Relaxed structures: Hg0.4375Zn0.5625Se0.875Te0.125/InP on InP(110)

Each layer is strained to the substrate's lattice, and an alloy is one quasirandom cell.

Bulk Hg0.4375Zn0.5625Se0.875Te0.125, strained in its (110) plane (7 Hg, 14 Se, 2 Te and 9 Zn atoms), relaxed in r2SCAN+rVV10:
32
Lattice="8.3226 0 0 0 11.77 0 0 0 8.4118" pbc="T T T"
Se 2.212 4.446 0.942
Hg 8.306 5.906 0.931
Se 2.111 10.165 0.92
Hg 4.184 0.095 0.997
Zn 4.089 5.98 0.999
Se 6.203 10.111 0.952
Hg 8.284 11.731 1.025
Te 6.074 4.308 1.081
Se 8.222 1.526 3.184
Hg 2.095 3.026 3.204
Se 4.134 7.101 3.17
Hg 6.206 8.737 3.22
Hg 2.132 8.829 3.19
Se 4.257 1.422 3.309
Zn 6.217 2.914 3.323
Se 0.034 7.213 3.272
Zn 4.182 0.004 5.307
Se 6.232 4.482 5.255
Zn 4.184 5.883 5.299
Zn 8.304 5.884 5.311
Hg 0.008 11.661 5.289
Se 2.097 4.586 5.373
Se 2.251 10.278 5.389
Se 6.096 10.251 5.397
Se 4.147 1.582 7.194
Zn 6.108 3.032 7.221
Se 0.007 7.48 7.193
Te 0.032 1.736 7.338
Zn 2.236 3.119 7.312
Se 4.173 7.327 7.336
Zn 2.139 8.754 7.316
Zn 6.207 8.751 7.339

A superlattice of the two layers (14 Hg, 32 In, 32 P, 28 Se, 4 Te and 18 Zn atoms), relaxed in r2SCAN:
128
Lattice="8.3226 0 0 0 11.77 0 0 0 33.469" pbc="T T T"
Hg 8.267 0.171 0.814
Hg 4.201 0.229 0.929
Hg 8.305 6.037 0.861
Se 2.154 4.402 1.043
Zn 4.077 5.931 0.963
Se 6.234 10.206 1.114
Se 2.08 10.285 1.097
Te 6.13 4.305 1.209
Se 8.21 1.476 3.172
Se 4.122 7.029 3.185
Hg 2.093 2.939 3.322
Se 0.029 7.134 3.33
Hg 6.203 8.648 3.287
Hg 2.118 8.749 3.259
Se 4.264 1.375 3.373
Zn 6.216 2.855 3.433
Se 6.221 4.448 5.334
Zn 4.175 5.861 5.347
Hg 0.001 11.614 5.269
Se 2.096 4.547 5.444
Zn 8.3 5.833 5.391
Se 2.246 10.238 5.439
Se 6.09 10.206 5.44
Zn 4.178 11.733 5.364
Se 4.146 1.535 7.263
Te 0.025 1.681 7.345
Zn 6.105 2.99 7.296
Se 0.002 7.448 7.257
Zn 2.232 3.066 7.374
Se 4.166 7.305 7.382
Zn 2.13 8.735 7.374
Zn 6.205 8.731 7.39
Se 2.207 4.403 9.407
Zn 4.086 5.935 9.437
Hg 8.313 5.878 9.409
Se 2.098 10.14 9.393
Se 6.2 10.076 9.424
Hg 4.181 0.053 9.484
Hg 8.271 11.709 9.465
Te 6.08 4.278 9.559
Se 8.216 1.512 11.63
Se 4.116 7.062 11.608
Hg 2.094 3.001 11.682
Hg 6.199 8.679 11.682
Hg 2.13 8.808 11.666
Se 4.257 1.406 11.787
Zn 6.213 2.897 11.813
Se 0.038 7.178 11.761
Zn 4.178 5.837 13.723
Hg 8.311 11.653 13.719
Zn 4.185 0.004 13.787
Se 6.227 4.437 13.753
Zn 8.303 5.834 13.786
Se 6.09 10.231 13.836
Se 2.238 10.281 13.85
Se 2.095 4.528 13.87
Se 4.169 1.573 15.722
Se 4.173 7.392 15.692
Se 8.315 7.442 15.693
Te 0.004 1.692 15.825
Zn 6.115 3.13 15.847
Zn 2.109 8.835 15.849
Zn 2.218 3.119 15.879
Zn 6.217 8.85 15.87
P 2.099 10.22 17.745
P 2.111 4.436 17.791
P 6.221 4.437 17.767
In 0.005 5.854 17.844
P 6.233 10.231 17.758
In 4.166 5.897 17.908
In 0.008 11.643 17.949
In 4.163 11.704 17.851
In 6.249 2.959 19.844
P 0.005 1.474 19.926
P 4.165 1.482 19.87
In 2.083 2.96 19.863
P 0.004 7.378 19.885
P 4.167 7.399 19.942
In 2.085 8.853 19.887
In 6.248 8.855 19.893
P 6.249 4.419 21.948
In 0.005 0.029 22.014
In 4.167 0.021 21.964
P 2.084 4.422 21.962
In 0.004 5.898 21.961
In 4.168 5.888 21.993
P 2.082 10.324 21.973
P 6.25 10.324 21.979
P 4.166 1.496 24.041
In 6.245 2.968 24.039
P 0.005 7.377 24.038
In 2.089 8.847 24.048
P 0.006 1.505 24.077
In 2.088 2.97 24.05
P 4.166 7.371 24.069
In 6.244 8.846 24.053
In 0.004 0.022 26.137
In 4.166 0.027 26.12
P 2.086 4.443 26.132
P 6.246 4.441 26.12
In 0.004 5.911 26.12
P 2.087 10.323 26.131
P 6.245 10.323 26.135
In 4.168 5.913 26.161
P 0.002 1.494 28.211
P 4.167 1.504 28.197
In 2.082 2.97 28.208
In 6.249 2.977 28.201
P 0.002 7.392 28.191
P 4.169 7.388 28.242
In 2.088 8.85 28.209
In 6.244 8.86 28.221
In 4.158 0.01 30.258
P 2.087 4.48 30.268
P 6.24 4.489 30.261
In 0.007 5.942 30.282
P 2.094 10.306 30.303
P 6.235 10.315 30.32
In 0.011 11.767 30.273
In 4.158 5.956 30.355
In 6.238 2.926 32.246
P 0.023 1.549 32.27
P 4.158 1.506 32.303
In 2.107 2.978 32.304
P 0.012 7.444 32.328
In 2.131 8.824 32.38
In 6.195 8.794 32.373
P 4.151 7.299 32.524
